Relaxed structures: P63/mmc WSe2(0001) on Cmcm BaPdS2(010)

4 cells of WSe2(0001) on 1 of BaPdS2(010), with [1-100] along [001]; the film is strained by +2.7% and −1.9% in the plane and +0.3% along its normal. The learned potential PET-MAD placed the film on the substrate, for up to three pairs of terminations. DFT then relaxed up to 6 Å on each side of the interface, with the rest of the substrate held and the rest of the film rigid, and the same atoms of each slab alone.

The interface (10 Ba, 10 Pd, 20 S, 32 Se and 16 W atoms), relaxed in r2SCAN+rVV10:
88
Lattice="5.6048 0 0 0 6.7771 0 0 0 64" pbc="T T F"
Ba 1.395 3.394 6.896
S 4.201 1.616 7.229
S 4.202 5.174 7.232
Pd 2.806 0.006 8.283
Pd 5.601 0.007 8.28
S 1.401 1.62 9.351
S 1.4 5.168 9.351
Ba 4.206 3.389 9.927
Ba 1.401 0 12.054
S 4.204 1.78 12.631
S 4.204 4.997 12.631
Pd 0 3.389 13.659
Pd 2.802 3.389 13.659
S 1.401 1.78 14.687
S 1.401 4.997 14.687
Ba 4.204 0 15.264
Ba 1.401 3.389 17.387
S 4.204 1.609 17.964
S 4.204 5.168 17.964
Pd 0 0 18.992
Pd 2.802 0 18.992
S 1.401 1.609 20.02
S 1.401 5.168 20.02
Ba 4.204 3.389 20.597
Ba 1.401 0 22.721
S 4.204 1.78 23.297
S 4.204 4.997 23.297
Pd 0 3.389 24.326
Pd 2.802 3.389 24.326
S 1.401 1.78 25.354
S 1.401 4.997 25.354
Ba 4.204 0 25.93
Ba 1.368 3.386 28.063
S 4.181 1.598 28.626
S 4.181 5.163 28.623
Pd 2.779 6.769 29.69
Pd 5.582 6.769 29.691
S 1.376 1.582 30.727
S 1.376 5.179 30.73
Ba 4.13 3.38 31.094
Se 1.55 3.372 34.044
Se 1.553 6.761 34.029
Se 4.363 1.662 34.065
Se 4.363 5.083 34.066
W 0.652 1.666 35.715
W 3.436 3.372 35.712
W 0.652 5.078 35.716
W 3.418 6.761 35.716
Se 4.356 1.677 37.367
Se 1.555 3.372 37.373
Se 4.356 5.067 37.367
Se 1.552 6.761 37.39
Se 2.394 1.673 40.715
Se 5.196 3.368 40.715
Se 2.394 5.062 40.715
Se 5.196 6.756 40.715
W 0.507 1.674 42.378
W 3.31 3.368 42.378
W 0.507 5.063 42.378
W 3.31 6.757 42.378
Se 2.393 1.674 44.04
Se 5.196 3.369 44.04
Se 2.393 5.063 44.04
Se 5.196 6.757 44.04
Se 0.514 1.674 47.268
Se 3.316 3.368 47.268
Se 0.514 5.062 47.268
Se 3.316 6.757 47.268
W 2.401 1.674 48.93
W 5.203 3.368 48.93
W 2.401 5.062 48.93
W 5.203 6.756 48.93
Se 0.515 1.673 50.592
Se 3.318 3.367 50.592
Se 0.515 5.062 50.592
Se 3.318 6.756 50.592
Se 2.421 1.674 53.916
Se 5.223 3.368 53.916
Se 2.421 5.063 53.916
Se 5.223 6.757 53.916
W 0.533 1.676 55.572
W 3.336 3.37 55.572
W 0.533 5.064 55.572
W 3.336 6.759 55.572
Se 2.421 1.676 57.231
Se 5.223 3.37 57.231
Se 2.421 5.064 57.231
Se 5.223 6.758 57.231

The strained slab of P63/mmc WSe2(0001) alone (32 Se and 16 W atoms), relaxed in r2SCAN+rVV10:
48
Lattice="5.6048 0 0 0 6.7771 0 0 0 38.4" pbc="T T F"
Se 4.34 1.669 7.634
Se 1.538 3.363 7.634
Se 4.34 5.057 7.634
Se 1.538 6.751 7.634
W 0.622 1.669 9.293
W 3.424 3.363 9.293
W 0.622 5.057 9.293
W 3.424 6.751 9.293
Se 4.34 1.669 10.951
Se 1.538 3.363 10.951
Se 4.34 5.057 10.952
Se 1.538 6.752 10.951
Se 2.441 1.667 14.205
Se 5.243 3.361 14.205
Se 2.441 5.055 14.205
Se 5.243 6.749 14.205
W 0.554 1.667 15.867
W 3.356 3.361 15.867
W 0.554 5.056 15.867
W 3.356 6.75 15.867
Se 2.44 1.667 17.53
Se 5.242 3.362 17.53
Se 2.44 5.056 17.53
Se 5.242 6.75 17.53
Se 0.561 1.667 20.757
Se 3.363 3.361 20.757
Se 0.561 5.056 20.757
Se 3.363 6.75 20.757
W 2.447 1.667 22.419
W 5.25 3.361 22.419
W 2.447 5.055 22.419
W 5.25 6.75 22.419
Se 0.562 1.666 24.081
Se 3.365 3.361 24.081
Se 0.562 5.055 24.081
Se 3.365 6.749 24.081
Se 2.468 1.667 27.405
Se 5.27 3.361 27.405
Se 2.468 5.056 27.405
Se 5.27 6.75 27.405
W 0.58 1.669 29.061
W 3.382 3.363 29.061
W 0.58 5.057 29.061
W 3.382 6.752 29.061
Se 2.467 1.669 30.721
Se 5.27 3.363 30.721
Se 2.467 5.057 30.721
Se 5.27 6.752 30.721
